Relaxed structures from a DFT study of CHCCHCC adsorbed on Al/Ni-terminated NiAl(110)

They can include metastable forms and reference structures, such as a clean host or a free molecule. Learned potentials proposed many of the starting structures, and made any amorphous part.

A slab (Al32C5H2Ni32), relaxed in rev-vdW-DF2 with the first 32 atoms held:
71
Lattice="9.9787 0 0 -3.3262 9.408 0 0 0 22.5" pbc="T T F"
Ni 0 0 6
Al 2.495 0 6
Ni 4.989 0 6
Al 7.484 0 6
Al -0.832 2.352 6
Ni 1.663 2.352 6
Al 4.158 2.352 6
Ni 6.652 2.352 6
Ni -1.663 4.704 6
Al 0.832 4.704 6
Ni 3.326 4.704 6
Al 5.821 4.704 6
Al -2.495 7.056 6
Ni 0 7.056 6
Al 2.495 7.056 6
Ni 4.989 7.056 6
Al 0.832 1.176 8.037
Ni 3.326 1.176 8.037
Al 5.821 1.176 8.037
Ni 8.316 1.176 8.037
Ni 0 3.528 8.037
Al 2.495 3.528 8.037
Ni 4.989 3.528 8.037
Al 7.484 3.528 8.037
Al -0.832 5.88 8.037
Ni 1.663 5.88 8.037
Al 4.158 5.88 8.037
Ni 6.653 5.88 8.037
Ni -1.663 8.232 8.037
Al 0.832 8.232 8.037
Ni 3.326 8.232 8.037
Al 5.821 8.232 8.037
Al 2.484 0.008 10.025
Ni 9.966 0.023 10.014
Al 4.145 2.325 10.018
Ni 1.638 2.357 10.014
Al 9.136 2.36 10.044
Ni 3.34 4.698 10.046
Ni 5 7.045 10.046
Al -2.474 7.078 10.018
Ni 0.041 7.071 10.044
Ni 1.663 9.365 10.044
Ni 6.651 2.361 10.062
Al 0.843 4.72 10.111
Al 5.84 4.691 10.058
Ni 8.306 4.703 10.062
Al 2.503 7.051 10.097
Al 4.147 9.392 10.11
Ni 3.298 1.15 11.948
Ni -1.648 8.267 11.948
Ni 8.316 1.26 11.999
Ni 4.887 3.33 12.023
Ni -0.078 3.5 11.999
Al 4.239 5.822 11.971
Ni 6.806 6.043 12.023
Al 5.828 1.133 12.149
Al 2.431 3.471 12.138
Al -0.788 5.888 12.149
Al 5.853 8.311 12.137
Al 0.821 1.184 12.179
Al 7.403 3.586 12.232
Ni 1.657 5.808 12.225
Al 0.788 8.263 12.162
Ni 3.392 8.263 12.223
C 5.753 4.753 13.149
C 3.155 6.592 13.52
C 2.007 7.402 13.568
C 5.015 5.277 14.101
C 3.973 6.015 14.581
H 1.61 7.683 14.558
H 3.763 6.165 15.645

A slab (Al32C5H2Ni32), relaxed in rev-vdW-DF2 with the first 32 atoms held:
71
Lattice="9.9787 0 0 -3.3262 9.408 0 0 0 22.5" pbc="T T F"
Ni 0 0 6
Al 2.495 0 6
Ni 4.989 0 6
Al 7.484 0 6
Al -0.832 2.352 6
Ni 1.663 2.352 6
Al 4.158 2.352 6
Ni 6.652 2.352 6
Ni -1.663 4.704 6
Al 0.832 4.704 6
Ni 3.326 4.704 6
Al 5.821 4.704 6
Al -2.495 7.056 6
Ni 0 7.056 6
Al 2.495 7.056 6
Ni 4.989 7.056 6
Al 0.832 1.176 8.037
Ni 3.326 1.176 8.037
Al 5.821 1.176 8.037
Ni 8.316 1.176 8.037
Ni 0 3.528 8.037
Al 2.495 3.528 8.037
Ni 4.989 3.528 8.037
Al 7.484 3.528 8.037
Al -0.832 5.88 8.037
Ni 1.663 5.88 8.037
Al 4.158 5.88 8.037
Ni 6.653 5.88 8.037
Ni -1.663 8.232 8.037
Al 0.832 8.232 8.037
Ni 3.326 8.232 8.037
Al 5.821 8.232 8.037
Al 9.142 2.312 10.034
Al 4.177 2.351 10.021
Ni -1.649 4.699 10.041
Al 5.817 4.707 10.033
Ni 0.017 7.046 10.044
Al 7.487 7.044 10.034
Al -0.82 9.404 10.02
Ni 1.665 9.407 10.026
Al 7.5 0.003 10.086
Ni 6.672 2.327 10.075
Ni 1.669 2.384 10.062
Al 0.848 4.721 10.058
Ni 3.321 4.699 10.054
Al 2.485 7.034 10.091
Ni 4.996 7.084 10.08
Ni 6.648 9.36 10.089
Ni 3.335 1.182 11.936
Ni -0.226 3.591 11.918
Ni -1.636 8.229 11.924
Ni 4.98 3.538 11.956
Ni 6.645 5.882 11.971
Ni 3.297 8.219 11.966
Al 0.9 1.159 12.065
Al 5.773 1.181 12.138
Ni 8.277 1.266 12.138
Al -0.873 5.941 12.147
Al 4.177 5.887 12.148
Al 2.578 3.498 12.154
Al 7.38 3.577 12.15
Ni 1.652 5.855 12.179
Al 0.834 8.248 12.167
Al 5.874 8.17 12.312
C 1.075 4.481 13.34
C 9.391 1.23 13.741
C 0.565 3.345 13.741
C 8.686 0.045 13.806
C 0.217 2.149 14.414
H 4.652 9.236 14.615
H 0.615 1.933 15.414

A slab (Al32C5H2Ni32), relaxed in rev-vdW-DF2 with the first 32 atoms held:
71
Lattice="9.9787 0 0 -3.3262 9.408 0 0 0 22.5" pbc="T T F"
Ni 0 0 6
Al 2.495 0 6
Ni 4.989 0 6
Al 7.484 0 6
Al -0.832 2.352 6
Ni 1.663 2.352 6
Al 4.158 2.352 6
Ni 6.652 2.352 6
Ni -1.663 4.704 6
Al 0.832 4.704 6
Ni 3.326 4.704 6
Al 5.821 4.704 6
Al -2.495 7.056 6
Ni 0 7.056 6
Al 2.495 7.056 6
Ni 4.989 7.056 6
Al 0.832 1.176 8.037
Ni 3.326 1.176 8.037
Al 5.821 1.176 8.037
Ni 8.316 1.176 8.037
Ni 0 3.528 8.037
Al 2.495 3.528 8.037
Ni 4.989 3.528 8.037
Al 7.484 3.528 8.037
Al -0.832 5.88 8.037
Ni 1.663 5.88 8.037
Al 4.158 5.88 8.037
Ni 6.653 5.88 8.037
Ni -1.663 8.232 8.037
Al 0.832 8.232 8.037
Ni 3.326 8.232 8.037
Al 5.821 8.232 8.037
Al 9.122 2.335 10.018
Al 4.167 2.372 10.029
Ni 6.635 2.355 9.995
Ni 3.331 4.74 10.033
Al 5.848 4.724 10.037
Ni 4.996 7.053 10.019
Al 4.127 9.393 10.017
Ni 6.652 9.359 10.034
Ni 4.934 0.008 10.053
Ni 1.679 2.369 10.057
Ni -1.606 4.708 10.107
Al 0.847 4.712 10.096
Ni 0.016 7.039 10.098
Al -2.467 7.052 10.093
Al 2.496 7.072 10.058
Al -0.862 9.388 10.093
Ni 8.208 1.11 11.934
Ni 5.017 3.599 11.948
Al 0.63 1.138 12.018
Ni 3.399 1.262 11.997
Ni -0.187 3.403 12.028
Ni 6.688 5.858 12.003
Ni 3.319 8.27 11.983
Al 2.593 3.608 12.082
Ni 1.786 6.055 12.138
Al 5.811 1.207 12.153
Al 7.411 3.486 12.155
Al 4.222 5.927 12.193
Ni -1.629 8.069 12.218
Al 5.804 8.195 12.17
Al 0.812 8.307 12.191
Al -0.774 5.824 12.283
C 0.823 4.726 13.178
C 1.963 1.191 13.442
C -0.619 9.39 13.528
C 1.055 3.462 13.599
C 1.91 2.474 14.138
H -0.029 9.181 14.442
H 2.5 2.7 15.038

A slab (Al32C5H2Ni32), relaxed in rev-vdW-DF2 with the first 32 atoms held:
71
Lattice="9.9787 0 0 -3.3262 9.408 0 0 0 22.5" pbc="T T F"
Ni 0 0 6
Al 2.495 0 6
Ni 4.989 0 6
Al 7.484 0 6
Al -0.832 2.352 6
Ni 1.663 2.352 6
Al 4.158 2.352 6
Ni 6.652 2.352 6
Ni -1.663 4.704 6
Al 0.832 4.704 6
Ni 3.326 4.704 6
Al 5.821 4.704 6
Al -2.495 7.056 6
Ni 0 7.056 6
Al 2.495 7.056 6
Ni 4.989 7.056 6
Al 0.832 1.176 8.037
Ni 3.326 1.176 8.037
Al 5.821 1.176 8.037
Ni 8.316 1.176 8.037
Ni 0 3.528 8.037
Al 2.495 3.528 8.037
Ni 4.989 3.528 8.037
Al 7.484 3.528 8.037
Al -0.832 5.88 8.037
Ni 1.663 5.88 8.037
Al 4.158 5.88 8.037
Ni 6.653 5.88 8.037
Ni -1.663 8.232 8.037
Al 0.832 8.232 8.037
Ni 3.326 8.232 8.037
Al 5.821 8.232 8.037
Al 2.496 0.019 10.028
Al -0.821 2.333 10.048
Ni 6.63 2.339 10.039
Al -2.494 7.06 10.046
Ni 0.038 7.056 10.043
Ni 1.654 9.403 10.025
Al 4.149 9.379 10.025
Ni 6.648 9.398 10.014
Ni 1.635 2.396 10.089
Al 4.16 2.357 10.087
Ni -1.637 4.695 10.074
Al 0.858 4.724 10.057
Ni 3.355 4.696 10.082
Al 5.841 4.688 10.064
Al 2.502 7.048 10.08
Ni 5.009 7.021 10.058
Ni 8.29 1.082 11.942
Ni -1.641 8.296 11.948
Ni 3.304 1.145 11.984
Al 7.55 3.364 12.038
Al -0.878 6.009 12.047
Ni 6.625 5.974 12.034
Ni 3.346 8.258 11.993
Al 0.814 1.143 12.146
Ni 0.016 3.493 12.068
Ni 4.99 3.552 12.133
Ni 1.69 5.882 12.126
Al 4.128 5.928 12.143
Al 5.798 1.139 12.155
Al 2.532 3.502 12.158
Al 0.847 8.242 12.177
Al 5.829 8.247 12.174
C 6.17 4.36 13.35
C 1.137 4.541 13.557
C -0.258 4.614 13.598
C 7.314 4.854 13.717
C -1.366 5.118 14.271
H 1.669 4.165 14.448
H -1.274 5.778 15.142

A slab (Al32C5H2Ni32), relaxed in rev-vdW-DF2 with the first 32 atoms held:
71
Lattice="9.9787 0 0 -3.3262 9.408 0 0 0 22.5" pbc="T T F"
Ni 0 0 6
Al 2.495 0 6
Ni 4.989 0 6
Al 7.484 0 6
Al -0.832 2.352 6
Ni 1.663 2.352 6
Al 4.158 2.352 6
Ni 6.652 2.352 6
Ni -1.663 4.704 6
Al 0.832 4.704 6
Ni 3.326 4.704 6
Al 5.821 4.704 6
Al -2.495 7.056 6
Ni 0 7.056 6
Al 2.495 7.056 6
Ni 4.989 7.056 6
Al 0.832 1.176 8.037
Ni 3.326 1.176 8.037
Al 5.821 1.176 8.037
Ni 8.316 1.176 8.037
Ni 0 3.528 8.037
Al 2.495 3.528 8.037
Ni 4.989 3.528 8.037
Al 7.484 3.528 8.037
Al -0.832 5.88 8.037
Ni 1.663 5.88 8.037
Al 4.158 5.88 8.037
Ni 6.653 5.88 8.037
Ni -1.663 8.232 8.037
Al 0.832 8.232 8.037
Ni 3.326 8.232 8.037
Al 5.821 8.232 8.037
Al 7.466 0.031 10.023
Al 0.849 4.674 10.019
Ni 0.037 7.016 10.037
Al 2.514 7.054 10.036
Ni 4.978 7.089 10.016
Al -0.863 9.335 10.019
Ni 4.96 0.023 10.086
Ni 1.702 2.314 10.098
Al 4.151 2.345 10.105
Ni 6.629 2.384 10.06
Al 9.135 2.372 10.05
Ni -1.643 4.737 10.055
Ni 3.345 4.672 10.063
Al 5.822 4.724 10.056
Al -2.488 7.07 10.066
Ni 6.636 9.405 10.062
Ni 1.695 5.804 11.914
Ni 3.133 0.873 12.005
Ni 8.223 1.229 11.973
Ni 0.011 3.586 11.983
Ni 6.617 5.921 11.967
Ni 3.314 8.32 11.956
Al 0.674 1.248 12.127
Ni 5.083 3.676 12.116
Al 4.14 5.961 12.149
Al 0.94 8.096 12.138
Ni -1.924 8.305 12.122
Al 5.786 1.255 12.168
Al 2.508 3.522 12.194
Al 7.524 3.606 12.183
Al -0.809 5.945 12.196
Al 5.697 8.276 12.177
C 4.086 2.471 13.224
C -0.435 8.857 13.55
C -0.786 7.491 13.6
C 3.646 1.562 14.044
C 3.168 0.398 14.587
H -1.004 7.055 14.589
H 3.082 0.2 15.66
